Relaxed structures from a DFT study of these cases:
- tetrakis(tert-butoxo)hafnium adsorbed on a full inhibitor layer of acetylacetone (enol) (bound by Hacac → C5H7O2* + ½ H2; 2.5 per nm²) on bare Ru(0001)
- the reaction [C5H6O2]H* + Hf(OtBu)4 → [C5H6O2]Hf(OtBu)3* + tBuOH (Hf(OtBu)4 = tetrakis(tert-butoxo)hafnium) at a full inhibitor layer of acetylacetone (enol) (bound by Hacac → C5H7O2* + ½ H2; 2.5 per nm²) on bare Ru(0001)
- the reaction Hf(OtBu)4 → C16H35HfO4* + H* (by C-H scission; Hf(OtBu)4 = tetrakis(tert-butoxo)hafnium) at a full inhibitor layer of acetylacetone (enol) (bound by Hacac → C5H7O2* + ½ H2; 2.5 per nm²) on bare Ru(0001)
- the reaction Hf(OtBu)4 → Hf(OtBu)3* + OtBu* (Hf(OtBu)4 = tetrakis(tert-butoxo)hafnium) at a full inhibitor layer of acetylacetone (enol) (bound by Hacac → C5H7O2* + ½ H2; 2.5 per nm²) on bare Ru(0001)
- tetrakis(tert-butoxo)hafnium adsorbed on a full inhibitor layer of acetylacetone (enol) (bound by Hacac → C5H7O2* + ½ H2; 2.5 per nm²), less one molecule per cell, on bare Ru(0001)
- the reaction [C5H6O2]H* + Hf(OtBu)4 → [C5H6O2]Hf(OtBu)3* + tBuOH (Hf(OtBu)4 = tetrakis(tert-butoxo)hafnium) at a full inhibitor layer of acetylacetone (enol) (bound by Hacac → C5H7O2* + ½ H2; 2.5 per nm²), less one molecule per cell, on bare Ru(0001)
- the reaction Hf(OtBu)4 → C16H35HfO4* + H* (by C-H scission; Hf(OtBu)4 = tetrakis(tert-butoxo)hafnium) at a full inhibitor layer of acetylacetone (enol) (bound by Hacac → C5H7O2* + ½ H2; 2.5 per nm²), less one molecule per cell, on bare Ru(0001)
- the reaction Hf(OtBu)4 → Hf(OtBu)3* + OtBu* (Hf(OtBu)4 = tetrakis(tert-butoxo)hafnium) at a full inhibitor layer of acetylacetone (enol) (bound by Hacac → C5H7O2* + ½ H2; 2.5 per nm²), less one molecule per cell, on bare Ru(0001)

They can include metastable forms and reference structures, such as a clean host or a free molecule. Learned potentials proposed many of the starting structures, and made any amorphous part.

A slab (C32H54HfO11Ru100), relaxed in r2SCAN+rVV10 with the first 50 atoms held:
198
Lattice="13.485 0 0 -6.7425 11.6784 0 0 0 32.5" pbc="T T F"
Ru 0 1.557 6
Ru 2.697 1.557 6
Ru 5.394 1.557 6
Ru 8.091 1.557 6
Ru 10.788 1.557 6
Ru -1.349 3.893 6
Ru 1.348 3.893 6
Ru 4.045 3.893 6
Ru 6.742 3.893 6
Ru 9.439 3.893 6
Ru -2.697 6.229 6
Ru 0 6.229 6
Ru 2.697 6.229 6
Ru 5.394 6.229 6
Ru 8.091 6.229 6
Ru -4.046 8.564 6
Ru -1.349 8.564 6
Ru 1.348 8.564 6
Ru 4.045 8.564 6
Ru 6.742 8.564 6
Ru -5.394 10.9 6
Ru -2.697 10.9 6
Ru 0 10.9 6
Ru 2.697 10.9 6
Ru 5.394 10.9 6
Ru 1.348 0.779 8.126
Ru 4.045 0.779 8.126
Ru 6.742 0.779 8.126
Ru 9.439 0.779 8.126
Ru 12.136 0.779 8.126
Ru 0 3.114 8.126
Ru 2.697 3.114 8.126
Ru 5.394 3.114 8.126
Ru 8.091 3.114 8.126
Ru 10.788 3.114 8.126
Ru -1.349 5.45 8.126
Ru 1.348 5.45 8.126
Ru 4.045 5.45 8.126
Ru 6.742 5.45 8.126
Ru 9.439 5.45 8.126
Ru -2.697 7.786 8.126
Ru 0 7.786 8.126
Ru 2.697 7.786 8.126
Ru 5.394 7.786 8.126
Ru 8.091 7.786 8.126
Ru -4.046 10.121 8.126
Ru -1.349 10.121 8.126
Ru 1.348 10.121 8.126
Ru 4.045 10.121 8.126
Ru 6.742 10.121 8.126
Ru 10.787 1.549 10.249
Ru 5.393 1.558 10.246
Ru -1.339 3.897 10.249
Ru 1.354 3.896 10.244
Ru 4.043 3.894 10.242
Ru 2.71 6.224 10.244
Ru 5.399 6.227 10.237
Ru -1.352 8.568 10.249
Ru 1.352 8.573 10.249
Ru 0.011 10.913 10.243
Ru 2.711 10.901 10.222
Ru 2.688 1.544 10.254
Ru 0.002 1.55 10.253
Ru 8.099 1.553 10.256
Ru 6.748 3.898 10.254
Ru 9.441 3.899 10.257
Ru -2.707 6.229 10.251
Ru 0.009 6.223 10.255
Ru 8.092 6.241 10.259
Ru -4.053 8.554 10.259
Ru 4.042 8.555 10.273
Ru 6.744 8.567 10.282
Ru -5.402 10.904 10.262
Ru -2.704 10.906 10.254
Ru 5.384 10.903 10.256
Ru 4.023 0.819 12.32
Ru 6.704 0.783 12.299
Ru 12.147 0.756 12.278
Ru 0 3.11 12.269
Ru 2.705 3.117 12.261
Ru 5.404 3.115 12.258
Ru 8.088 3.116 12.313
Ru 10.838 3.106 12.276
Ru -1.327 5.44 12.27
Ru 6.748 5.427 12.276
Ru -2.654 7.776 12.299
Ru -0.016 7.793 12.253
Ru 2.671 7.809 12.306
Ru 5.376 7.773 12.328
Ru -4.032 10.118 12.292
Ru -1.349 10.127 12.26
Ru 1.31 10.103 12.325
Ru 4.066 10.126 12.286
Ru 6.685 10.142 12.305
Ru 1.324 0.8 12.353
Ru 9.494 0.794 12.438
Ru 4.103 5.378 12.445
Ru 9.475 5.426 12.351
Ru 1.307 5.461 12.358
Ru 8.059 7.821 12.434
O 6.84 0.663 14.409
C 9.455 1.743 14.396
H 11.129 3.182 14.355
C 4.804 5.822 14.442
C 2.307 6.242 14.441
O 2.549 7.556 14.411
O -2.788 7.709 14.419
C 8.174 8.992 14.444
C 9.2 0.343 14.548
C 3.782 0.975 14.479
O 1.402 1.139 14.474
O 8.351 2.636 14.498
C 3.454 5.359 14.514
C 9.769 5.521 14.52
C 0.981 5.739 14.527
C -3.881 6.937 14.464
O 5.04 7.224 14.541
H -3.391 9.06 14.54
O -4.139 9.766 14.458
C 0.855 10.082 14.477
H 6.766 10.655 14.543
C 1.115 11.481 14.451
H 7.555 1.997 14.576
H 6.858 5.088 14.624
H 4.1 7.605 14.6
C 8.316 7.583 14.583
H -2.961 11.562 14.563
H -0.172 9.822 14.744
H -2.72 5.226 14.849
H 0.215 6.46 14.798
H 3.276 4.363 14.897
H 0.843 4.746 14.944
H 1.604 9.425 14.907
H 4.655 1.384 14.979
C 2.519 1.487 14.984
H 11.495 1.595 15.038
C 10.706 2.345 14.954
H 8.97 4.942 14.974
H 7.495 7.036 15.025
H 3.233 11.381 14.956
H 5.608 3.967 15.134
C 5.879 5.025 15.124
C 7.041 9.732 15.083
H 6.17 9.093 15.191
H 10.504 2.78 15.937
C 2.607 2.44 16.066
H -1.084 7.61 16.113
H 7.378 10.08 16.069
H 6.013 5.379 16.156
H 3.63 2.707 16.301
O 0.378 2.945 16.819
C 1.689 3.135 16.802
H 8.539 3.479 16.799
H -3.216 6.802 17.145
H 0.415 7.669 17.07
C -0.662 7.847 17.091
H 9.243 1.097 17.184
H 1.741 5.202 17.309
H -0.834 8.909 17.28
H 3.264 4.362 17.647
C 2.18 4.264 17.669
C 8.534 3.66 17.875
O -1.022 5.634 17.932
O 10.825 2.994 18.141
H 8.81 4.7 18.057
C -2.846 7.164 18.107
H 7.516 3.501 18.241
Hf -0.904 3.752 18.184
C -1.331 7.007 18.17
H -3.132 8.213 18.213
C 9.184 1.267 18.26
H 8.175 1.013 18.59
C 9.5 2.721 18.591
H 1.863 4.131 18.709
H 9.893 0.602 18.757
H -3.323 6.591 18.906
H 0.282 7.213 19.591
C -0.799 7.364 19.553
H -1.013 8.407 19.793
O -0.19 3.401 19.912
C 9.458 2.957 20.097
H 2.215 2.347 20.255
H 9.721 3.994 20.322
H -1.265 6.73 20.312
H 8.458 2.761 20.491
H 0.964 1.132 20.552
H 10.167 2.301 20.603
C 1.445 2.023 20.957
H 1.832 4.748 20.974
C 0.411 3.126 21.167
H 12.334 1.756 21.749
C 1.07 4.404 21.675
H 0.325 5.194 21.787
H 1.928 1.761 21.901
C -0.679 2.665 22.126
H -1.443 3.437 22.228
H 1.545 4.234 22.643
H -0.261 2.455 23.112

A slab (C31H57HfO10Ru100), relaxed in r2SCAN+rVV10 with the first 50 atoms held:
199
Lattice="13.485 0 0 -6.7425 11.6784 0 0 0 30" pbc="T T F"
Ru 0 1.557 6
Ru 2.697 1.557 6
Ru 5.394 1.557 6
Ru 8.091 1.557 6
Ru 10.788 1.557 6
Ru -1.349 3.893 6
Ru 1.348 3.893 6
Ru 4.045 3.893 6
Ru 6.742 3.893 6
Ru 9.439 3.893 6
Ru -2.697 6.229 6
Ru 0 6.229 6
Ru 2.697 6.229 6
Ru 5.394 6.229 6
Ru 8.091 6.229 6
Ru -4.046 8.564 6
Ru -1.349 8.564 6
Ru 1.348 8.564 6
Ru 4.045 8.564 6
Ru 6.742 8.564 6
Ru -5.394 10.9 6
Ru -2.697 10.9 6
Ru 0 10.9 6
Ru 2.697 10.9 6
Ru 5.394 10.9 6
Ru 1.348 0.779 8.126
Ru 4.045 0.779 8.126
Ru 6.742 0.779 8.126
Ru 9.439 0.779 8.126
Ru 12.136 0.779 8.126
Ru 0 3.114 8.126
Ru 2.697 3.114 8.126
Ru 5.394 3.114 8.126
Ru 8.091 3.114 8.126
Ru 10.788 3.114 8.126
Ru -1.349 5.45 8.126
Ru 1.348 5.45 8.126
Ru 4.045 5.45 8.126
Ru 6.742 5.45 8.126
Ru 9.439 5.45 8.126
Ru -2.697 7.786 8.126
Ru 0 7.786 8.126
Ru 2.697 7.786 8.126
Ru 5.394 7.786 8.126
Ru 8.091 7.786 8.126
Ru -4.046 10.121 8.126
Ru -1.349 10.121 8.126
Ru 1.348 10.121 8.126
Ru 4.045 10.121 8.126
Ru 6.742 10.121 8.126
Ru 2.692 1.553 10.248
Ru 5.392 1.561 10.249
Ru -1.345 3.893 10.248
Ru 1.354 3.895 10.238
Ru 4.043 3.895 10.242
Ru 2.707 6.221 10.244
Ru 5.398 6.226 10.238
Ru -1.354 8.569 10.249
Ru 1.351 8.573 10.246
Ru 0.011 10.912 10.244
Ru 2.713 10.904 10.227
Ru 0.002 1.554 10.252
Ru 8.099 1.551 10.263
Ru 10.786 1.552 10.252
Ru 6.749 3.895 10.252
Ru 9.439 3.899 10.257
Ru -2.71 6.229 10.252
Ru 0.008 6.217 10.258
Ru 8.091 6.243 10.263
Ru -4.053 8.561 10.26
Ru 4.045 8.559 10.272
Ru 6.745 8.567 10.279
Ru -5.398 10.9 10.253
Ru -2.705 10.904 10.252
Ru 5.382 10.905 10.258
Ru 1.335 0.802 12.29
Ru 4.016 0.811 12.281
Ru 6.689 0.781 12.297
Ru 12.167 0.775 12.293
Ru 0.01 3.087 12.285
Ru 2.705 3.074 12.277
Ru 5.375 3.096 12.266
Ru 8.09 3.109 12.323
Ru 10.839 3.106 12.278
Ru -1.333 5.433 12.273
Ru 6.747 5.424 12.282
Ru -2.655 7.78 12.299
Ru -0.012 7.787 12.252
Ru 2.674 7.807 12.299
Ru 5.378 7.772 12.326
Ru -1.354 10.138 12.264
Ru 1.304 10.099 12.319
Ru 4.07 10.131 12.292
Ru -4.033 10.157 12.319
Ru 6.694 10.157 12.305
Ru 4.09 5.373 12.427
Ru 9.475 5.426 12.35
Ru 1.304 5.453 12.36
Ru 8.065 7.833 12.433
Ru 9.495 0.803 12.466
O 6.758 0.647 14.403
C 4.819 5.811 14.432
C 2.334 6.239 14.441
O 2.578 7.552 14.391
O -2.761 7.722 14.416
C 0.756 10.056 14.448
C 1.024 11.458 14.445
C 9.392 1.705 14.464
O 8.298 2.616 14.513
C 3.475 5.347 14.516
C 9.791 5.533 14.513
C 1.006 5.745 14.535
C -3.85 6.952 14.469
O 5.055 7.212 14.51
C 8.199 9.004 14.471
O -4.127 9.794 14.491
C 9.112 0.307 14.563
H 7.492 2.001 14.586
H 11.012 3.151 14.65
H 6.881 5.083 14.553
H 4.111 7.589 14.582
C 8.344 7.595 14.584
H -3.369 9.105 14.563
H 6.793 10.659 14.603
H -0.28 9.805 14.696
H -2.695 5.234 14.822
H 0.251 6.48 14.804
H 3.303 4.362 14.935
H 1.488 9.391 14.897
H 1.579 2.474 14.971
H 0.872 4.769 14.991
H 9 4.955 14.983
H 7.525 7.041 15.02
H 3.126 11.331 14.983
H 4.082 2.112 15.106
H 5.639 3.96 15.106
C 5.912 5.016 15.078
C 7.054 9.718 15.118
H 11.39 1.523 15.204
C 10.596 2.269 15.157
H 6.175 9.082 15.17
H 1.337 0.836 15.563
H 3.879 0.498 15.773
C 1.468 1.874 15.88
C 3.95 1.556 16.04
H 6.065 5.371 16.105
H 7.359 10.004 16.133
H 10.318 2.585 16.17
H 0.567 2.203 16.406
H -1.1 4.639 16.385
H 3.695 8.652 16.412
H -0.832 7.172 16.51
H 4.836 1.701 16.663
C 2.696 2.02 16.771
H 5.917 7.6 16.957
O 2.845 3.397 17.097
C -1.415 4.659 17.431
H -2.498 4.799 17.463
C 3.461 8.714 17.475
C -1.054 7.141 17.577
H 2.381 8.592 17.587
H -2.12 7.346 17.703
O 3.758 6.354 17.784
H 3.741 9.706 17.839
H 2.412 0.162 17.853
H -1.173 3.693 17.881
O 0.7 5.58 18.018
C 5.701 7.715 18.02
C 2.511 1.23 18.063
H -0.485 7.929 18.074
Hf 2.495 4.933 18.223
C -0.692 5.782 18.169
C 4.196 7.624 18.252
H 6.091 8.679 18.352
H 1.612 1.566 18.586
H 6.215 6.923 18.569
H 3.371 1.377 18.72
C -1.022 5.744 19.658
C 3.882 7.74 19.742
H -2.093 5.878 19.825
H 2.805 7.656 19.912
O 2.697 4.416 20.051
H -0.72 4.784 20.084
H 4.215 8.701 20.141
H -0.485 6.538 20.182
H 4.382 6.941 20.293
H 2.173 1.991 20.975
H 4.545 2.824 21.037
H 0.837 3.088 21.365
C 2.785 4.018 21.405
H 4.888 4.495 21.513
C 1.866 2.819 21.615
C 4.234 3.64 21.692
H 1.321 5.476 22.029
H 2.995 6.047 22.121
C 2.344 5.187 22.28
H 1.893 2.484 22.654
H 4.357 3.32 22.729
H 2.379 4.916 23.337

A slab (C31H57HfO10Ru100), relaxed in r2SCAN+rVV10 with the first 50 atoms held:
199
Lattice="13.485 0 0 -6.7425 11.6784 0 0 0 30" pbc="T T F"
Ru 0 1.557 6
Ru 2.697 1.557 6
Ru 5.394 1.557 6
Ru 8.091 1.557 6
Ru 10.788 1.557 6
Ru -1.349 3.893 6
Ru 1.348 3.893 6
Ru 4.045 3.893 6
Ru 6.742 3.893 6
Ru 9.439 3.893 6
Ru -2.697 6.229 6
Ru 0 6.229 6
Ru 2.697 6.229 6
Ru 5.394 6.229 6
Ru 8.091 6.229 6
Ru -4.046 8.564 6
Ru -1.349 8.564 6
Ru 1.348 8.564 6
Ru 4.045 8.564 6
Ru 6.742 8.564 6
Ru -5.394 10.9 6
Ru -2.697 10.9 6
Ru 0 10.9 6
Ru 2.697 10.9 6
Ru 5.394 10.9 6
Ru 1.348 0.779 8.126
Ru 4.045 0.779 8.126
Ru 6.742 0.779 8.126
Ru 9.439 0.779 8.126
Ru 12.136 0.779 8.126
Ru 0 3.114 8.126
Ru 2.697 3.114 8.126
Ru 5.394 3.114 8.126
Ru 8.091 3.114 8.126
Ru 10.788 3.114 8.126
Ru -1.349 5.45 8.126
Ru 1.348 5.45 8.126
Ru 4.045 5.45 8.126
Ru 6.742 5.45 8.126
Ru 9.439 5.45 8.126
Ru -2.697 7.786 8.126
Ru 0 7.786 8.126
Ru 2.697 7.786 8.126
Ru 5.394 7.786 8.126
Ru 8.091 7.786 8.126
Ru -4.046 10.121 8.126
Ru -1.349 10.121 8.126
Ru 1.348 10.121 8.126
Ru 4.045 10.121 8.126
Ru 6.742 10.121 8.126
Ru 2.693 1.553 10.249
Ru 5.391 1.561 10.249
Ru -1.344 3.893 10.248
Ru 1.354 3.895 10.238
Ru 4.043 3.895 10.241
Ru 2.707 6.221 10.243
Ru 5.398 6.226 10.238
Ru -1.355 8.569 10.249
Ru 1.35 8.573 10.246
Ru 0.011 10.913 10.243
Ru 2.713 10.905 10.227
Ru 0.002 1.555 10.252
Ru 8.099 1.551 10.263
Ru 10.786 1.553 10.252
Ru 6.749 3.895 10.252
Ru 9.439 3.898 10.257
Ru -2.71 6.23 10.252
Ru 0.007 6.219 10.257
Ru 8.09 6.243 10.263
Ru -4.054 8.561 10.261
Ru 4.044 8.559 10.273
Ru 6.745 8.567 10.279
Ru -5.398 10.9 10.253
Ru -2.705 10.905 10.251
Ru 5.382 10.904 10.258
Ru 1.334 0.801 12.29
Ru 4.016 0.81 12.282
Ru 6.69 0.781 12.297
Ru 12.166 0.773 12.293
Ru 0.01 3.087 12.285
Ru 2.705 3.075 12.277
Ru 5.376 3.098 12.266
Ru 8.09 3.109 12.323
Ru 10.839 3.105 12.278
Ru -1.333 5.434 12.272
Ru 6.746 5.425 12.282
Ru 9.475 5.425 12.349
Ru -2.656 7.78 12.301
Ru -0.013 7.788 12.252
Ru 2.673 7.806 12.298
Ru 5.377 7.773 12.327
Ru -1.354 10.138 12.263
Ru 1.305 10.101 12.318
Ru 4.07 10.131 12.292
Ru -4.033 10.156 12.318
Ru 6.694 10.156 12.304
Ru 4.089 5.373 12.424
Ru 1.303 5.451 12.358
Ru 8.064 7.834 12.437
Ru 9.497 0.804 12.469
O 6.763 0.651 14.403
C 4.812 5.81 14.432
C 2.327 6.238 14.436
O 2.568 7.551 14.389
O -2.76 7.719 14.42
C 0.768 10.062 14.449
C 1.031 11.465 14.446
C 9.395 1.716 14.467
O 8.299 2.623 14.512
C 3.468 5.346 14.509
C 9.791 5.53 14.511
C 1 5.74 14.531
C -3.849 6.949 14.469
O 5.048 7.211 14.51
C 8.198 9.001 14.469
O -4.128 9.793 14.49
C 9.118 0.317 14.567
H 7.494 2.008 14.587
H 11.024 3.156 14.647
H 6.872 5.08 14.563
H 4.105 7.587 14.584
C 8.345 7.592 14.586
H -3.37 9.106 14.563
H 6.792 10.656 14.614
H -0.266 9.807 14.701
H -2.696 5.23 14.821
H 0.234 6.469 14.789
H 3.297 4.362 14.931
H 1.506 9.401 14.894
H 1.642 2.523 14.96
H 0.872 4.76 14.982
H 8.998 4.952 14.979
H 7.527 7.037 15.024
H 3.133 11.343 14.989
H 4.124 2.042 15.061
H 5.626 3.96 15.115
C 5.901 5.015 15.084
C 7.055 9.714 15.124
H 11.387 1.535 15.227
C 10.597 2.284 15.162
H 6.177 9.077 15.18
H 1.288 0.92 15.587
H 3.823 0.431 15.707
C 1.507 1.949 15.883
C 3.968 1.478 15.987
H 6.051 5.375 16.11
H 7.367 9.996 16.139
H 10.311 2.617 16.168
H 3.841 8.758 16.306
H 0.645 2.355 16.423
H -0.87 4.796 16.435
H 4.873 1.554 16.595
C 2.761 2.016 16.746
H 0.05 7.154 16.873
O 3.005 3.384 17.069
H 5.918 7.597 17.096
H 2.382 8.732 17.3
C 3.47 8.818 17.329
C -1.312 4.796 17.433
H -2.346 5.137 17.351
O 3.625 6.447 17.682
H -1.47 7.535 17.702
H 3.735 9.797 17.737
H 2.364 0.18 17.83
H -1.31 3.771 17.812
C -0.465 7.13 17.835
C 2.554 1.235 18.04
C 5.588 7.729 18.127
C 4.064 7.705 18.188
Hf 2.689 4.849 18.299
O 0.813 5.205 18.434
C -0.512 5.7 18.367
H 0.081 7.77 18.532
H 5.982 8.678 18.5
H 1.696 1.635 18.589
H 3.438 1.311 18.675
H 5.999 6.919 18.734
C 3.585 7.858 19.631
H 2.493 7.817 19.672
C -1.104 5.665 19.772
H -2.125 6.051 19.769
O 3.327 4.352 20.04
H -1.121 4.641 20.148
H 3.905 8.812 20.055
H 3.987 7.053 20.248
H -0.502 6.274 20.45
H 4.143 2.068 21.092
H 2.376 2.149 21.155
C 3.364 4.054 21.423
H 5.52 4.142 21.47
C 3.296 2.54 21.593
H 1.238 4.359 21.645
H 4.728 5.674 21.87
H 2.212 5.806 21.943
C 4.674 4.591 21.992
C 2.166 4.725 22.089
H 3.321 2.266 22.649
H 4.758 4.361 23.056
H 2.145 4.519 23.161

A slab (C31H57HfO10Ru100), relaxed in r2SCAN+rVV10 with the first 50 atoms held:
199
Lattice="13.485 0 0 -6.7425 11.6784 0 0 0 30" pbc="T T F"
Ru 0 1.557 6
Ru 2.697 1.557 6
Ru 5.394 1.557 6
Ru 8.091 1.557 6
Ru 10.788 1.557 6
Ru -1.349 3.893 6
Ru 1.348 3.893 6
Ru 4.045 3.893 6
Ru 6.742 3.893 6
Ru 9.439 3.893 6
Ru -2.697 6.229 6
Ru 0 6.229 6
Ru 2.697 6.229 6
Ru 5.394 6.229 6
Ru 8.091 6.229 6
Ru -4.046 8.564 6
Ru -1.349 8.564 6
Ru 1.348 8.564 6
Ru 4.045 8.564 6
Ru 6.742 8.564 6
Ru -5.394 10.9 6
Ru -2.697 10.9 6
Ru 0 10.9 6
Ru 2.697 10.9 6
Ru 5.394 10.9 6
Ru 1.348 0.779 8.126
Ru 4.045 0.779 8.126
Ru 6.742 0.779 8.126
Ru 9.439 0.779 8.126
Ru 12.136 0.779 8.126
Ru 0 3.114 8.126
Ru 2.697 3.114 8.126
Ru 5.394 3.114 8.126
Ru 8.091 3.114 8.126
Ru 10.788 3.114 8.126
Ru -1.349 5.45 8.126
Ru 1.348 5.45 8.126
Ru 4.045 5.45 8.126
Ru 6.742 5.45 8.126
Ru 9.439 5.45 8.126
Ru -2.697 7.786 8.126
Ru 0 7.786 8.126
Ru 2.697 7.786 8.126
Ru 5.394 7.786 8.126
Ru 8.091 7.786 8.126
Ru -4.046 10.121 8.126
Ru -1.349 10.121 8.126
Ru 1.348 10.121 8.126
Ru 4.045 10.121 8.126
Ru 6.742 10.121 8.126
Ru 2.693 1.552 10.21
Ru 10.789 1.555 10.246
Ru -1.342 3.897 10.243
Ru -2.708 6.226 10.246
Ru 2.711 6.222 10.249
Ru 5.397 6.219 10.239
Ru -1.346 8.573 10.248
Ru 1.347 8.582 10.241
Ru -2.695 10.903 10.249
Ru 2.703 10.903 10.227
Ru 0 1.548 10.25
Ru 8.093 1.548 10.268
Ru 5.393 1.557 10.265
Ru 1.365 3.901 10.253
Ru 4.04 3.899 10.26
Ru 6.748 3.893 10.258
Ru 9.438 3.896 10.252
Ru 0.014 6.223 10.261
Ru 8.091 6.235 10.257
Ru -4.054 8.547 10.252
Ru 4.043 8.564 10.264
Ru 6.75 8.564 10.27
Ru -5.406 10.903 10.251
Ru 0.011 10.914 10.257
Ru 5.379 10.904 10.252
Ru 1.337 0.784 12.315
Ru 4.012 0.783 12.305
Ru 6.667 0.78 12.327
Ru 12.178 0.769 12.286
Ru 2.695 3.042 12.291
Ru -0.025 3.118 12.267
Ru 5.421 3.117 12.27
Ru 8.085 3.105 12.324
Ru 10.845 3.108 12.268
Ru -1.325 5.431 12.267
Ru 6.748 5.42 12.283
Ru 9.485 5.417 12.348
Ru -2.648 7.776 12.29
Ru -0.01 7.79 12.259
Ru 2.688 7.826 12.28
Ru 5.388 7.776 12.309
Ru -4.035 10.104 12.28
Ru -1.37 10.133 12.26
Ru 4.079 10.134 12.285
Ru 6.688 10.147 12.293
Ru 9.521 0.821 12.437
Ru 1.312 5.482 12.366
Ru 8.063 7.829 12.442
Ru 1.297 10.129 12.404
Ru 4.093 5.376 12.481
O 2.644 1.434 13.868
C 1.199 11.312 14.326
C 9.474 1.674 14.425
C 4.854 5.896 14.442
C 2.381 6.381 14.449
O -2.728 7.69 14.406
O 2.693 7.675 14.372
C 8.195 8.925 14.435
O -4.138 9.736 14.419
C 9.248 0.257 14.504
O 8.381 2.592 14.545
C 9.853 5.487 14.516
C 1.001 6.024 14.499
C -3.805 6.901 14.462
O 5.109 7.298 14.478
H 4.161 7.688 14.544
H -3.369 9.068 14.507
C 0.926 9.916 14.549
O 6.842 0.492 14.572
H 11.089 3.129 14.61
H 6.911 5.169 14.559
C 3.494 5.464 14.57
C 8.381 7.523 14.573
H 7.576 2.029 14.651
H 0.341 6.871 14.701
H -0.115 9.64 14.748
H 6.796 10.564 14.711
H 4.35 2.918 14.792
H 1.578 3.482 14.821
H -2.627 5.195 14.815
H 3.301 11.315 14.904
H 3.299 4.507 15.027
H 9.068 4.902 14.985
H 0.703 5.125 15.023
H 7.584 6.964 15.037
H 1.676 9.25 14.95
H 11.49 1.493 15.111
C 10.689 2.234 15.107
C 5.967 5.156 15.128
H 6.191 8.952 15.168
C 7.063 9.595 15.155
C 2.668 1.7 15.299
H 5.722 4.11 15.28
H 4.767 1.384 15.521
H 0.585 2.196 15.486
C 4.064 2.215 15.578
C 1.555 2.695 15.575
H 1.455 0.031 15.889
H -3.545 11.378 15.925
C 2.433 0.447 16.112
H 10.438 2.524 16.135
H 6.168 5.623 16.102
H 3.739 9.561 16.091
H 7.379 9.787 16.189
H -1.215 7.827 16.363
H 4.148 2.68 16.56
H 1.642 3.13 16.573
Hf 0.24 11.446 16.588
H -3.445 8.876 16.74
H 2.816 8.328 16.957
H 10.828 0.161 17.13
C 3.531 9.144 17.079
O -1.287 10.388 17.084
H 2.463 0.717 17.172
H 8.118 3.709 17.153
C -0.925 8.04 17.394
H 0.155 8.204 17.436
O 6.804 1.475 17.457
H 4.463 8.734 17.474
O 1.74 10.687 17.502
H 5.665 3.866 17.788
C -3.172 9.081 17.775
C -1.666 9.274 17.899
H 9.165 2.573 18.016
H -1.165 7.165 18.004
C 2.976 10.211 18.016
C 8.291 3.22 18.114
H -3.7 9.978 18.104
C 3.945 11.385 18.112
H -3.496 8.238 18.39
C 7.073 2.391 18.508
H 4.918 11.052 18.48
C 5.854 3.288 18.693
H 10.303 0.468 18.793
H 4.972 2.681 18.911
H 8.507 3.982 18.866
H 2.03 8.765 19.314
C -1.288 9.596 19.341
C 2.713 9.612 19.394
H -0.214 9.779 19.417
H 6.011 3.982 19.521
H 8.189 0.927 19.632
H -1.819 10.491 19.675
C 7.345 1.601 19.785
H 3.645 9.264 19.844
H 6.471 1.002 20.05
H -1.547 8.77 20.006
H 2.266 10.358 20.055
H 7.576 2.269 20.617
